Relaxed surfaces of Ge9Ir2V2 (Imm2)

Miller indices refer to the conventional cell with roughly a = 4.1 Å, b = 133.4 Å, c = 5.7 Å. A slab's termination, or an adsorbate's site, needn't be the most stable one. Unless it was free, the lattice is the bulk crystal's, which may come from another functional.

A (010) slab (54 Ge, 12 Ir and 12 V atoms), relaxed in r2SCAN with the first 64 atoms held:
78
Lattice="4.0631 0 0 0 5.7396 0 0 0 79.4128" pbc="T T F"
Ge 2.032 2.86 13.291
Ge 0 4.283 13.296
Ge 2.032 1.413 15.289
Ge 0 5.73 15.293
Ge 2.032 2.861 17.288
Ge 0 4.284 17.29
Ge 2.032 1.414 19.286
Ge 0 5.73 19.287
Ge 2.032 2.861 21.284
Ge 0 4.284 21.285
Ge 2.032 1.414 23.282
Ge 0 5.73 23.282
Ge 2.032 2.861 25.28
Ge 0 4.284 25.28
Ge 2.032 1.414 27.278
Ge 0 5.73 27.277
Ge 2.032 2.861 29.276
Ge 0 4.284 29.274
Ge 2.032 1.414 31.274
Ge 0 5.73 31.272
Ge 2.032 2.861 33.272
Ge 0 4.284 33.269
Ge 2.032 1.413 35.27
Ge 0 5.73 35.266
Ge 2.032 2.86 37.268
Ge 0 4.283 37.263
Ge 2.032 1.41 39.266
Ge 0 5.728 39.261
Ge 2.032 2.864 41.262
Ge 0 4.284 41.259
Ge 2.032 1.367 43.228
Ge 0 5.695 43.279
Ge 2.032 2.784 45.226
Ge 0 4.343 45.319
Ge 2.032 1.368 47.338
V 2.032 4.253 47.27
Ir 0 5.657 47.409
V 0 1.427 49.351
Ir 2.032 2.865 49.358
Ge 0 4.289 49.424
Ge 2.032 1.457 51.439
V 2.032 4.297 51.44
Ir 0 0.002 51.451
V 0 1.436 53.507
Ir 2.032 2.876 53.507
Ge 0 4.327 53.514
Ir 0 0.006 55.578
Ge 2.032 1.46 55.577
V 2.032 4.304 55.578
V 0 1.435 57.645
Ir 2.032 2.876 57.645
Ge 0 4.329 57.646
Ir 0 0.006 59.714
Ge 2.032 1.46 59.713
V 2.032 4.305 59.714
V 0 1.434 61.781
Ir 2.032 2.875 61.781
Ge 0 4.329 61.782
Ge 2.032 1.457 63.845
Ir 0 0.006 63.852
V 2.032 4.306 63.852
V 0 1.427 65.919
Ir 2.032 2.872 65.908
Ge 0 4.326 65.92
Ge 0 5.528 7.043
Ge 2.032 0.981 7.805
Ge 2.032 2.891 9.294
Ge 0 4.309 9.256
Ge 2.032 1.4 11.297
Ge 0 5.715 11.285
Ge 2.032 1.437 67.943
V 2.032 4.302 68.009
Ir 0 5.738 67.994
Ir 2.032 2.777 69.998
Ge 0 4.267 70.04
V 0 1.414 70.053
Ge 2.032 1.253 71.878
Ge 0 5.512 72.275

A (010) slab (54 Ge, 12 Ir and 12 V atoms), relaxed in r2SCAN with the first 65 atoms held:
78
Lattice="4.0631 0 0 0 5.7396 0 0 0 79.394" pbc="T T F"
Ge 2.032 2.86 13.276
Ge 0 4.283 13.272
Ge 2.032 1.414 15.273
Ge 0 5.73 15.27
Ge 2.032 2.861 17.27
Ge 0 4.284 17.268
Ge 2.032 1.414 19.268
Ge 0 5.73 19.266
Ge 2.032 2.861 21.265
Ge 0 4.284 21.264
Ge 2.032 1.414 23.262
Ge 0 5.731 23.262
Ge 2.032 2.861 25.26
Ge 0 4.284 25.26
Ge 2.032 1.414 27.257
Ge 0 5.73 27.258
Ge 2.032 2.861 29.255
Ge 0 4.284 29.256
Ge 2.032 1.414 31.252
Ge 0 5.73 31.254
Ge 2.032 2.86 33.249
Ge 0 4.283 33.253
Ge 2.032 1.413 35.246
Ge 0 5.73 35.251
Ge 2.032 2.858 37.243
Ge 0 4.28 37.249
Ge 2.032 1.414 39.241
Ge 0 5.734 39.245
Ge 0 4.237 41.21
Ge 2.032 2.825 41.262
Ge 0 5.654 43.209
Ge 2.032 1.473 43.302
V 0 1.383 45.253
Ge 0 4.237 45.321
Ir 2.032 2.788 45.391
V 2.032 4.296 47.334
Ir 0 5.735 47.341
Ge 2.032 1.419 47.406
V 0 1.427 49.422
Ir 2.032 2.872 49.433
Ge 0 4.326 49.421
Ir 0 0.006 51.49
Ge 2.032 1.457 51.497
V 2.032 4.306 51.49
V 0 1.434 53.56
Ir 2.032 2.875 53.561
Ge 0 4.329 53.56
Ir 0 0.006 55.628
Ge 2.032 1.46 55.629
V 2.032 4.305 55.628
V 0 1.435 57.696
Ir 2.032 2.876 57.696
Ge 0 4.329 57.696
Ir 0 0.006 59.763
Ge 2.032 1.46 59.765
V 2.032 4.304 59.764
V 0 1.436 61.834
Ir 2.032 2.876 61.835
Ge 0 4.327 61.828
Ir 0 0.002 63.891
Ge 2.032 1.457 63.903
V 2.032 4.297 63.902
Ge 0 4.289 65.918
V 0 1.427 65.99
Ir 2.032 2.865 65.983
Ge 0 5.533 7.02
Ge 2.032 0.983 7.786
Ge 0 4.312 9.233
Ge 2.032 2.893 9.276
Ge 2.032 1.401 11.279
Ge 0 5.716 11.263
Ge 2.032 1.352 67.958
Ir 0 5.663 68.003
V 2.032 4.191 68.067
Ge 0 4.117 69.95
Ge 2.032 2.72 70.114
Ge 0 0.494 70.913
Ge 2.032 1.366 72.111
